Relaxed surfaces of CsNaLu2Te4 (Cmcm)

Miller indices refer to the conventional cell with roughly a = 4.4 Å, b = 15.4 Å, c = 15.6 Å. A slab's termination, or an adsorbate's site, needn't be the most stable one. Unless it was free, the lattice is the bulk crystal's, which may come from another functional.

A (021) slab (8 Cs, 16 Lu, 8 Na and 32 Te atoms), relaxed in r2SCAN+rVV10 with the first 18 atoms held:
64
Lattice="9.023 0 0 2.2558 17.769 0 0 0 29.9429" pbc="T T F"
Lu 2.256 13.731 12.755
Lu 6.767 13.731 12.755
Lu 4.512 4.92 12.913
Lu 9.023 4.92 12.913
Te 2.256 6.191 14.54
Te 6.767 6.191 14.54
Cs 2.256 0.233 14.881
Cs 6.767 0.233 14.881
Te 4.512 13.601 14.971
Te 9.023 13.601 14.971
Cs 4.512 9.201 15.062
Cs 9.023 9.201 15.062
Te 4.512 3.243 15.403
Te 9.023 3.243 15.403
Lu 2.256 4.513 17.029
Lu 6.767 4.513 17.029
Lu 2.256 13.471 17.188
Lu 6.767 13.471 17.188
Cs 2.255 6.48 7.916
Te 2.256 10.158 8.549
Te 2.25 1.033 8.6
Te 6.768 1.041 8.63
Cs 6.768 4.829 8.565
Na 4.492 16.13 9.969
Na 9.04 16.147 10.011
Lu 4.474 1.344 10.516
Lu 9.055 1.349 10.524
Te 4.559 7.057 10.631
Te 8.972 7.053 10.631
Lu 4.236 10.371 10.651
Lu 9.298 10.371 10.651
Te 4.489 13.308 10.752
Te 9.045 13.31 10.751
Te 2.257 3.147 11.827
Te 6.769 3.082 11.904
Te 2.263 16.704 12.138
Te 6.758 16.691 12.11
Na 2.254 7.778 12.151
Na 6.767 7.842 12.224
Te 6.768 10.676 12.31
Te 2.255 10.676 12.76
Te 2.256 16.527 17.183
Te 6.767 16.527 17.633
Na 4.512 1.592 17.719
Na 9.025 1.656 17.792
Te 2.248 10.498 17.805
Te 6.776 10.512 17.833
Te 4.51 6.352 18.039
Te 9.022 6.287 18.116
Te 4.489 13.892 19.192
Te 9.046 13.895 19.191
Te 2.306 2.38 19.312
Te 6.719 2.377 19.312
Lu 4.237 16.832 19.292
Lu 9.298 16.832 19.292
Lu 2.224 8.085 19.419
Lu 6.805 8.09 19.427
Na 4.495 11.056 19.932
Na 9.043 11.072 19.974
Te 4.511 8.393 21.313
Te 9.029 8.401 21.343
Cs 4.511 4.604 21.378
Te 2.256 17.045 21.394
Cs 9.024 2.954 22.027

A (021) slab (4 Cs, 8 Lu, 4 Na and 16 Te atoms), relaxed in r2SCAN+rVV10 with the first 12 atoms held:
32
Lattice="4.5115 0 0 2.2558 17.769 0 0 0 29.6013" pbc="T T F"
Na 2.256 7.936 12.424
Te 2.256 16.829 12.443
Te 2.256 10.747 12.517
Lu 2.256 13.731 12.845
Lu 4.512 4.92 13.004
Te 2.256 6.191 14.63
Cs 2.256 0.233 14.971
Te 4.512 13.601 15.062
Cs 4.512 9.201 15.152
Te 4.512 3.243 15.494
Lu 2.256 4.513 17.12
Lu 2.256 13.471 17.278
Cs 2.254 13.854 7.922
Cs 2.255 6.363 8.199
Te 2.257 10.178 8.45
Te 2.257 0.693 8.682
Lu 4.512 10.281 10.421
Lu 4.512 1.328 10.553
Na 4.512 16.263 10.626
Te 4.511 13.382 10.792
Te 4.511 7.087 10.869
Te 2.257 3.177 11.734
Te 2.254 16.514 17.302
Na 4.513 1.682 17.876
Te 2.254 10.557 17.874
Te 4.511 6.225 18.222
Lu 4.51 16.908 19.065
Te 4.512 14.001 19.346
Te 2.258 1.995 19.561
Lu 2.257 8.083 19.566
Na 4.51 11.119 19.991
Te 4.513 8.52 21.364

A (130) slab (8 Cs, 16 Lu, 8 Na and 32 Te atoms), relaxed in r2SCAN+rVV10 with the first 26 atoms held:
64
Lattice="10.0833 0 0 0 16.1202 0 0 0 29.4804" pbc="T T F"
Te 9.995 9.579 12.385
Te 9.995 14.602 12.385
Lu 6.992 9.11 12.708
Lu 6.992 15.07 12.708
Te 4.028 0 13.068
Te 4.028 8.06 13.068
Lu 1.064 1.05 13.427
Lu 1.064 7.01 13.427
Te 8.143 1.519 13.751
Te 8.143 6.541 13.751
Te 1.759 4.03 14.057
Cs 5.339 4.03 14.255
Na 9.082 4.03 14.601
Na 6.028 12.09 14.879
Cs 9.771 12.09 15.225
Te 3.268 12.09 15.424
Te 6.967 9.579 15.729
Te 6.967 14.602 15.729
Lu 3.964 9.11 16.053
Lu 3.964 15.07 16.053
Te 1 0 16.412
Te 1 8.06 16.412
Lu 8.119 1.05 16.772
Lu 8.119 7.01 16.772
Te 5.115 1.519 17.095
Te 5.115 6.541 17.095
Na 2.19 12.09 7.431
Cs 5.891 12.09 8.43
Te 9.57 12.09 8.539
Te 2.855 9.387 8.688
Te 2.855 14.794 8.688
Lu 10.058 9.132 9.56
Lu 10.058 15.048 9.56
Te 6.989 8.204 9.839
Te 6.989 15.976 9.839
Te 4.777 4.03 9.963
Lu 4.103 0.941 10.206
Lu 4.103 7.119 10.206
Te 1.093 1.543 10.431
Te 1.093 6.517 10.431
Cs 8.323 4.03 10.52
Na 2.221 4.03 11.204
Na 9.05 12.09 11.361
Cs 2.761 12.09 11.648
Te 6.324 12.09 12.068
Te 8.786 4.03 17.413
Cs 2.266 4.03 17.832
Na 6.061 4.03 18.119
Na 2.806 12.09 18.276
Te 3.935 9.603 19.049
Cs 6.787 12.09 18.961
Te 3.935 14.577 19.049
Lu 0.924 9.001 19.274
Lu 0.924 15.179 19.274
Te 0.25 12.09 19.517
Te 8.121 0.144 19.641
Te 8.121 7.916 19.641
Lu 5.053 1.072 19.921
Lu 5.053 6.988 19.921
Te 2.172 1.327 20.793
Te 2.172 6.734 20.793
Te 5.541 4.03 20.942
Cs 9.22 4.03 21.051
Na 2.837 4.03 22.049

A (131) slab (8 Cs, 16 Lu, 8 Na and 32 Te atoms), relaxed in r2SCAN+rVV10 with the first 22 atoms held:
64
Lattice="10.0833 0 0 3.0279 16.4635 0 0 0 29.5018" pbc="T T F"
Cs 5.339 2.346 12.492
Te 8.143 4.907 12.508
Na 9.082 2.276 12.83
Te 9.995 13.077 12.808
Lu 6.992 13.47 13.22
Te 4.028 14.425 13.785
Lu 11.147 15.381 14.35
Na 6.028 10.111 14.74
Te 8.143 15.773 14.762
Te 6.967 7.479 15.062
Cs 9.771 10.041 15.078
Lu 3.964 6.955 15.284
Te 3.268 10.001 15.273
Te 11.083 5.854 15.422
Te 8.814 1.707 15.572
Lu 8.119 4.752 15.561
Cs 2.311 1.666 15.766
Te 5.115 4.228 15.783
Na 6.055 1.596 16.105
Te 6.967 12.397 16.082
Lu 3.964 12.79 16.494
Te 11.083 13.746 17.06
Na 12.138 11.796 7.315
Te 4.886 4.237 7.846
Te 2.771 8.999 8.136
Cs 5.836 11.512 8.431
Te 9.503 11.518 8.557
Na 2.6 2.882 8.937
Cs 8.194 3.455 8.924
Te 7.091 7.662 9.097
Lu 10.081 8.351 9.084
Te 2.795 14.113 9.126
Te 1.112 5.607 9.202
Lu 4.115 6.58 9.18
Lu 9.99 14.078 10.11
Te 6.954 14.965 10.593
Lu 4.059 15.817 11.192
Na 9.018 10.823 11.292
Te 8.098 0.02 11.475
Cs 2.767 10.892 11.582
Te 1.719 2.286 11.771
Lu 7.037 7.693 12.047
Te 10.108 8.241 11.994
Te 6.305 10.735 12.011
Lu 1.053 5.401 12.141
Te 4.018 6.509 12.222
Lu 8.071 14.743 17.646
Na 2.445 9.221 17.83
Te 5.063 15.264 18.043
Te 3.906 6.835 18.327
Lu 10.983 6.136 18.444
Te 8.097 5.067 18.55
Lu 5.018 4.091 18.629
Cs 6.855 9.067 18.669
Te 5.522 1.086 18.935
Te 3.928 11.284 19.062
Cs 9.148 1.018 19.36
Te 2.135 3.642 19.408
Te 10.321 9.131 19.526
Lu 11.108 12.197 19.678
Te 8.141 13.116 20.166
Na 2.917 0.911 20.266
Lu 5.107 13.485 20.286
Te 12.614 14.058 21.453

A (131) slab (16 Cs, 32 Lu, 16 Na and 64 Te atoms), relaxed in r2SCAN+rVV10 with the first 58 atoms held:
128
Lattice="16.7396 0 0 -3.6477 19.834 0 0 0 29.4792" pbc="T T F"
Na 11.643 0.107 12.419
Te -0.969 8.968 12.442
Na 9.819 10.024 12.419
Te -2.793 18.885 12.442
Te 7.4 8.624 12.742
Te 5.577 18.541 12.742
Cs 10.427 6.33 12.758
Cs 8.603 16.247 12.758
Lu 8.165 1.567 12.964
Te 11.035 2.801 12.953
Lu 6.342 11.484 12.964
Te 9.211 12.718 12.953
Te 6.546 4.283 13.102
Te 4.722 14.199 13.102
Lu 4.926 6.998 13.241
Lu 3.103 16.915 13.241
Te 2.057 5.764 13.252
Te 0.233 15.681 13.252
Cs 2.665 2.235 13.446
Cs 0.841 12.152 13.446
Te 3.868 9.858 13.462
Te 2.044 19.775 13.462
Na 1.449 8.458 13.785
Te 12.237 9.514 13.762
Na -0.375 18.375 13.785
Te 10.414 19.431 13.762
Lu 13.904 2.622 14.174
Lu 12.08 12.539 14.174
Te 14.308 5.71 14.74
Te 12.484 15.627 14.74
Lu 14.711 8.798 15.305
Lu 12.887 18.715 15.305
Te 16.378 1.906 15.717
Na 10.427 2.962 15.694
Te 14.554 11.823 15.717
Na 8.603 12.879 15.694
Te 8.008 1.562 16.017
Cs 9.211 9.185 16.033
Te 6.185 11.479 16.017
Cs 7.387 19.102 16.033
Lu 6.949 4.422 16.238
Te 9.819 5.656 16.227
Lu 5.126 14.339 16.238
Te 7.995 15.573 16.227
Te 5.33 7.138 16.377
Te 3.506 17.055 16.377
Te 0.841 8.619 16.527
Lu 3.711 9.853 16.516
Te -0.983 18.536 16.527
Lu 1.887 19.77 16.516
Te 4.476 2.796 16.737
Cs 1.449 5.09 16.721
Te 2.652 12.713 16.737
Cs -0.375 15.007 16.721
Te 12.845 2.452 17.037
Te 11.021 12.369 17.037
Na 2.057 1.396 17.06
Na 0.233 11.313 17.06
Na 1.28 15.619 8.108
Na 9.288 17.27 8.131
Te 16.556 0.556 8.429
Na 11.176 7.213 8.357
Te 6.633 15.909 8.905
Te 0.081 5.788 9.034
Te 8.555 5.947 9.08
Te -1.616 16.037 9.181
Cs 11.597 3.415 9.32
Cs 9.533 13.358 9.287
Lu 0.72 3.001 9.528
Te 1.94 12.972 9.538
Te 10.488 9.82 9.556
Te 8.484 19.686 9.554
Te 3.681 2.977 9.681
Cs 2.144 9.293 9.796
Lu 7.593 8.666 9.89
Lu 5.673 18.603 9.883
Cs 0.163 19.233 9.907
Te 7.889 1.573 9.975
Te 6.088 11.486 9.977
Lu 6.357 4.233 10.168
Te 5.109 7.06 10.193
Lu 4.599 14.222 10.181
Te 3.121 16.918 10.212
Te 11.285 16.616 10.281
Na 2.666 5.636 10.362
Te 13.279 6.744 10.437
Lu -0.352 14.203 10.81
Lu 11.412 19.558 10.815
Lu 13.159 9.551 11.065
Te 13.841 12.804 11.634
Te 15.516 2.905 11.717
Lu -0.924 5.956 11.841
Lu 13.56 16.041 11.877
Lu 13.232 5.296 17.603
Lu 10.976 15.381 17.638
Te 12.951 8.533 17.846
Te 11.275 18.432 17.762
Lu 13.632 11.786 18.414
Lu 15.379 1.779 18.664
Lu 10.404 7.134 18.669
Te 13.512 14.593 19.042
Na 7.386 15.701 19.117
Te 15.507 4.721 19.199
Te 6.931 4.419 19.268
Lu 5.453 7.115 19.298
Te 4.944 14.277 19.286
Lu 3.695 17.104 19.311
Te 3.965 9.851 19.503
Te 2.163 19.764 19.504
Cs 9.889 2.104 19.572
Lu 4.379 2.734 19.596
Lu 2.459 12.671 19.589
Cs 7.909 12.044 19.683
Te 6.371 18.36 19.799
Te 1.569 1.651 19.925
Te 8.112 8.365 19.941
Te -0.436 11.517 19.923
Lu 9.332 18.336 19.951
Cs 0.52 7.979 20.192
Cs -1.544 17.922 20.159
Te 11.668 5.3 20.298
Te 1.497 15.39 20.399
Te 9.971 15.549 20.445
Te 3.419 5.428 20.574
Te 13.883 0.947 21.05
Na -1.124 14.124 21.123
Na 0.764 4.067 21.348
Na 8.772 5.718 21.371

A (130) slab (12 Cs, 24 Lu, 12 Na and 48 Te atoms), relaxed in r2SCAN+rVV10 with the first 32 atoms held:
96
Lattice="10.0833 0 0 0 16.1202 0 0 0 36.1695" pbc="T T F"
Na 6.028 12.09 14.879
Cs 9.771 12.09 15.225
Te 3.268 12.09 15.424
Te 6.967 9.579 15.729
Te 6.967 14.602 15.729
Lu 3.964 9.11 16.053
Lu 3.964 15.07 16.053
Te 1 0 16.412
Te 1 8.06 16.412
Lu 8.119 1.05 16.772
Lu 8.119 7.01 16.772
Te 5.115 1.519 17.095
Te 5.115 6.541 17.095
Te 8.814 4.03 17.401
Cs 2.311 4.03 17.6
Na 6.055 4.03 17.946
Na 3 12.09 18.224
Cs 6.744 12.09 18.57
Te 0.241 12.09 18.768
Te 3.94 9.579 19.074
Te 3.94 14.602 19.074
Lu 0.936 9.11 19.398
Lu 0.936 15.07 19.398
Te 8.055 0 19.757
Te 8.055 8.06 19.757
Lu 5.091 1.05 20.116
Lu 5.091 7.01 20.116
Te 2.087 1.519 20.44
Te 2.087 6.541 20.44
Te 5.786 4.03 20.746
Cs 9.367 4.03 20.944
Na 3.027 4.03 21.29
Na 2.209 12.09 7.474
Cs 5.929 12.09 8.442
Te 9.608 12.09 8.629
Te 2.884 9.416 8.759
Te 2.884 14.765 8.759
Lu 0.008 9.181 9.709
Lu 0.008 14.999 9.709
Te 4.788 4.03 9.94
Te 7.038 8.224 9.882
Te 7.038 15.956 9.882
Lu 4.122 0.916 10.244
Lu 4.122 7.145 10.244
Te 1.097 1.514 10.449
Te 1.097 6.546 10.449
Cs 8.345 4.03 10.456
Na 2.198 4.03 11.105
Na 9.063 12.09 11.436
Cs 2.8 12.09 11.673
Te 6.339 12.09 12.078
Te 10.077 9.666 12.563
Te 10.077 14.514 12.563
Lu 7.019 9.13 12.731
Lu 7.019 15.051 12.731
Te 4.04 0.034 13.106
Te 4.04 8.026 13.106
Lu 1.055 1.087 13.442
Lu 1.055 6.973 13.442
Te 8.168 1.531 13.732
Te 8.168 6.529 13.732
Cs 5.372 4.03 13.938
Te 1.813 4.03 13.98
Na 9.13 4.03 14.588
Na 10.008 12.09 21.581
Cs 3.683 12.09 22.232
Te 7.242 12.09 22.19
Te 0.887 9.591 22.437
Te 0.887 14.589 22.437
Lu 8 9.147 22.728
Lu 8 15.033 22.728
Te 5.015 8.094 23.064
Te 5.015 16.086 23.064
Lu 2.036 1.069 23.439
Lu 2.036 6.991 23.439
Te 9.061 1.606 23.607
Te 9.061 6.454 23.607
Te 2.716 4.03 24.092
Cs 6.255 4.03 24.496
Na 10.075 4.03 24.734
Na 6.857 12.09 25.064
Te 7.958 9.574 25.72
Cs 0.71 12.09 25.714
Te 7.958 14.606 25.72
Lu 4.933 8.976 25.925
Lu 4.933 15.205 25.925
Te 4.267 12.09 26.23
Te 2.017 0.164 26.288
Te 2.017 7.896 26.288
Lu 9.047 1.121 26.46
Lu 9.047 6.939 26.46
Te 6.171 1.356 27.411
Te 6.171 6.704 27.411
Te 9.53 4.03 27.541
Cs 3.126 4.03 27.727
Na 6.846 4.03 28.696
